Relaxed surfaces of Ni5SbTe2 (I4/mmm)

Miller indices refer to the conventional cell with roughly a = 3.8 Å, c = 19.2 Å. A slab's termination, or an adsorbate's site, needn't be the most stable one. Unless it was free, the lattice is the bulk crystal's, which may come from another functional.

A (001) slab (Ni5SbTe2), relaxed in RPBE:
8
Lattice="3.7737 0 0 0 3.7737 0 0 0 21.2367" pbc="T T F"
Te 0 0 7.095
Ni 1.887 0 8.775
Ni 0 1.887 8.775
Ni 0 0 10.618
Sb 1.887 1.887 10.618
Ni 1.887 0 12.462
Ni 0 1.887 12.462
Te 0 0 14.142

A (001) slab with H added as an adsorbate (HNi20Sb4Te8), relaxed in RPBE with the first 20 atoms held:
33
Lattice="7.5475 0 0 0 7.5475 0 0 0 21.2367" pbc="T T F"
Te 0 0 5.845
Te 3.774 0 5.845
Te 0 3.774 5.845
Te 3.774 3.774 5.845
Ni 1.887 0 7.525
Ni 5.661 0 7.525
Ni 0 1.887 7.525
Ni 3.774 1.887 7.525
Ni 1.887 3.774 7.525
Ni 5.661 3.774 7.525
Ni 0 5.661 7.525
Ni 3.774 5.661 7.525
Ni 0 0 9.368
Ni 3.774 0 9.368
Sb 1.887 1.887 9.368
Sb 5.661 1.887 9.368
Ni 0 3.774 9.368
Ni 3.774 3.774 9.368
Sb 1.887 5.661 9.368
Sb 5.661 5.661 9.368
Ni 0 5.661 11.108
Ni 3.774 1.887 11.225
Ni 1.883 3.775 11.228
Ni 5.665 3.775 11.228
Ni 3.774 5.661 11.218
Ni 1.883 7.546 11.228
Ni 5.665 7.546 11.228
Ni 0 1.887 11.309
Te 3.774 0.002 12.896
H 0 1.887 12.88
Te 3.774 3.771 12.896
Te 0 3.946 12.931
Te 0 7.375 12.931

A (001) slab with H added as an adsorbate (HNi20Sb4Te8), relaxed in RPBE with the first 20 atoms held:
33
Lattice="7.5475 0 0 0 7.5475 0 0 0 21.2367" pbc="T T F"
Te 0 0 5.845
Te 3.774 0 5.845
Te 0 3.774 5.845
Te 3.774 3.774 5.845
Ni 1.887 0 7.525
Ni 5.661 0 7.525
Ni 0 1.887 7.525
Ni 3.774 1.887 7.525
Ni 1.887 3.774 7.525
Ni 5.661 3.774 7.525
Ni 0 5.661 7.525
Ni 3.774 5.661 7.525
Ni 0 0 9.368
Ni 3.774 0 9.368
Sb 1.887 1.887 9.368
Sb 5.661 1.887 9.368
Ni 0 3.774 9.368
Ni 3.774 3.774 9.368
Sb 1.887 5.661 9.368
Sb 5.661 5.661 9.368
Ni 1.839 0 11.172
Ni 0 1.839 11.172
Ni 3.742 1.883 11.219
Ni 1.883 3.742 11.219
Ni 5.641 3.755 11.209
Ni 3.755 5.641 11.209
Ni 5.682 0.008 11.256
Ni 0.008 5.682 11.256
Te 7.534 3.713 12.855
Te 3.77 3.77 12.904
Te 3.713 7.534 12.855
Te 7.404 7.404 13.138
H 6.408 6.408 14.189

A (001) slab with H added as an adsorbate (HNi20Sb4Te8), relaxed in RPBE with the first 20 atoms held:
33
Lattice="7.5475 0 0 0 7.5475 0 0 0 21.2367" pbc="T T F"
Te 0 0 5.845
Te 3.774 0 5.845
Te 0 3.774 5.845
Te 3.774 3.774 5.845
Ni 1.887 0 7.525
Ni 5.661 0 7.525
Ni 0 1.887 7.525
Ni 3.774 1.887 7.525
Ni 1.887 3.774 7.525
Ni 5.661 3.774 7.525
Ni 0 5.661 7.525
Ni 3.774 5.661 7.525
Ni 0 0 9.368
Ni 3.774 0 9.368
Sb 1.887 1.887 9.368
Sb 5.661 1.887 9.368
Ni 0 3.774 9.368
Ni 3.774 3.774 9.368
Sb 1.887 5.661 9.368
Sb 5.661 5.661 9.368
Ni 5.658 0.015 11.19
Ni 3.758 1.876 11.249
Ni 5.668 3.741 11.207
Ni 1.876 3.758 11.249
Ni 0.015 5.658 11.19
Ni 3.741 5.668 11.207
Ni 1.865 0.057 11.344
Ni 0.057 1.865 11.344
H 1.566 1.566 11.902
Te 3.793 3.793 12.9
Te 7.512 3.833 12.928
Te 3.833 7.512 12.928
Te 7.433 7.433 12.96

A (001) slab with S added as an adsorbate (Ni20SSb4Te8), relaxed in RPBE with the first 20 atoms held:
33
Lattice="7.5475 0 0 0 7.5475 0 0 0 21.2367" pbc="T T F"
Te 0 0 5.845
Te 3.774 0 5.845
Te 0 3.774 5.845
Te 3.774 3.774 5.845
Ni 1.887 0 7.525
Ni 5.661 0 7.525
Ni 0 1.887 7.525
Ni 3.774 1.887 7.525
Ni 1.887 3.774 7.525
Ni 5.661 3.774 7.525
Ni 0 5.661 7.525
Ni 3.774 5.661 7.525
Ni 0 0 9.368
Ni 3.774 0 9.368
Sb 1.887 1.887 9.368
Sb 5.661 1.887 9.368
Ni 0 3.774 9.368
Ni 3.774 3.774 9.368
Sb 1.887 5.661 9.368
Sb 5.661 5.661 9.368
Ni 5.661 0.064 11.151
Ni 5.661 3.71 11.151
Ni 0.064 5.661 11.151
Ni 3.71 5.661 11.151
Ni 1.887 0.053 11.46
Ni 0.053 1.887 11.46
Ni 3.72 1.887 11.46
Ni 1.887 3.72 11.46
S 1.887 1.887 12.797
Te 3.976 3.976 12.981
Te 7.345 3.976 12.981
Te 3.976 7.345 12.981
Te 7.345 7.345 12.981

A (001) slab with S added as an adsorbate (Ni20SSb4Te8), relaxed in RPBE with the first 20 atoms held:
33
Lattice="7.5475 0 0 0 7.5475 0 0 0 21.2367" pbc="T T F"
Te 0 0 5.845
Te 3.774 0 5.845
Te 0 3.774 5.845
Te 3.774 3.774 5.845
Ni 1.887 0 7.525
Ni 5.661 0 7.525
Ni 0 1.887 7.525
Ni 3.774 1.887 7.525
Ni 1.887 3.774 7.525
Ni 5.661 3.774 7.525
Ni 0 5.661 7.525
Ni 3.774 5.661 7.525
Ni 0 0 9.368
Ni 3.774 0 9.368
Sb 1.887 1.887 9.368
Sb 5.661 1.887 9.368
Ni 0 3.774 9.368
Ni 3.774 3.774 9.368
Sb 1.887 5.661 9.368
Sb 5.661 5.661 9.368
Ni 1.901 0 11.219
Ni 5.647 0 11.219
Ni 0 1.901 11.219
Ni 3.774 1.891 11.229
Ni 1.891 3.774 11.229
Ni 5.656 3.774 11.229
Ni 0 5.647 11.219
Ni 3.774 5.656 11.229
Te 0 0 12.871
Te 3.774 0 12.902
Te 0 3.774 12.902
Te 3.774 3.774 12.918
S 0 0 15.174
